Relaxed crystal structures

Cs4Ca3I10 (I4/mmm), relaxed in r2SCAN+rVV10:
{"group": "I4/mmm", "cell": {"a": 6.092, "c": 43.199}, "sites": [["Cs", "4e", 0, 0, 0.3009], ["Cs", "4e", 0, 0, 0.4316], ["Ca", "2a", 0, 0, 0], ["Ca", "4e", 0, 0, 0.143], ["I", "4c", 0, 0.5, 0], ["I", "4e", 0, 0, 0.0708], ["I", "4e", 0, 0, 0.2136], ["I", "8g", 0, 0.5, 0.1383]]}

Cs3CaH5 (Immm), relaxed in r2SCAN+rVV10:
{"group": "Immm", "cell": {"a": 6.908, "b": 14.364, "c": 4.477}, "sites": [["Cs", "2d", 0.5, 0, 0.5], ["Cs", "4h", 0, 0.2171, 0.5], ["Ca", "2a", 0, 0, 0], ["H", "2c", 0.5, 0.5, 0], ["H", "8n", 0.2303, 0.1162, 0]]}

Cs2CaO2 (Ibam), relaxed in r2SCAN+rVV10:
{"group": "Ibam", "cell": {"a": 6.543, "b": 11.548, "c": 6.366}, "sites": [["Cs", "8j", 0.1227, 0.3431, 0], ["Ca", "4a", 0, 0, 0.25], ["O", "8j", 0.1787, 0.0957, 0]]}

Cs2NaCaH5 (I4mm), relaxed in r2SCAN+rVV10:
{"group": "I4mm", "cell": {"a": 6.486, "c": 9.463}, "sites": [["Cs", "4b", 0, 0.5, 0.25], ["Na", "2a", 0, 0, 0.4683], ["Ca", "2a", 0, 0, 0.0247], ["H", "2a", 0, 0, 0.2468], ["H", "8c", 0.2432, 0.2432, 0.9917]]}

Cs4CaH4S (I4/m), relaxed in r2SCAN+rVV10:
{"group": "I4/m", "cell": {"a": 9.847, "c": 5.78}, "sites": [["Cs", "8h", 0.1847, 0.3904, 0], ["Ca", "2a", 0, 0, 0], ["S", "2b", 0, 0, 0.5], ["H", "8h", 0.2308, 0.0867, 0]]}

CsCa2NH2 (P-3m1), relaxed in r2SCAN+rVV10:
{"group": "P-3m1", "cell": {"a": 3.649, "c": 9.847}, "sites": [["Cs", "1b", 0, 0, 0.5], ["Ca", "2d", "1/3", "2/3", 0.1238], ["N", "1a", 0, 0, 0], ["H", "2d", "1/3", "2/3", 0.7106]]}

Cs7Ca2H11 (C2/m), relaxed in r2SCAN+rVV10:
{"group": "I2/m", "cell": {"a": 12.64, "b": 6.924, "c": 12.379, "beta": 106.25}, "sites": [["Cs", "2b", 0, 0.5, 0], ["Cs", "4i", 0.242, 0, 0.147], ["Cs", "4i", 0.1411, 0, 0.4549], ["Cs", "4i", 0.6396, 0, 0.218], ["Ca", "4i", 0.9408, 0, 0.1567], ["H", "2a", 0, 0, 0], ["H", "4i", 0.8937, 0, 0.3214], ["H", "8j", 0.0707, 0.2351, 0.2312], ["H", "8j", 0.8114, 0.2272, 0.0757]]}

CsRb2CaH5 (Immm), relaxed in r2SCAN+rVV10:
{"group": "Immm", "cell": {"a": 6.841, "b": 13.593, "c": 4.446}, "sites": [["Cs", "2d", 0.5, 0, 0.5], ["Rb", "4h", 0, 0.2172, 0.5], ["Ca", "2a", 0, 0, 0], ["H", "2c", 0.5, 0.5, 0], ["H", "8n", 0.23, 0.1237, 0]]}

Cs7Ca2H11 (I4/mmm), relaxed in r2SCAN+rVV10:
{"group": "I4/mmm", "cell": {"a": 4.526, "c": 49.55}, "sites": [["Cs", "2a", 0, 0, 0], ["Cs", "4e", 0, 0, 0.2182], ["Cs", "4e", 0, 0, 0.3446], ["Cs", "4e", 0, 0, 0.437], ["Ca", "4e", 0, 0, 0.1091], ["H", "2b", 0, 0, 0.5], ["H", "4e", 0, 0, 0.0627], ["H", "4e", 0, 0, 0.1555], ["H", "4e", 0, 0, 0.2812], ["H", "8g", 0, 0.5, 0.1092]]}
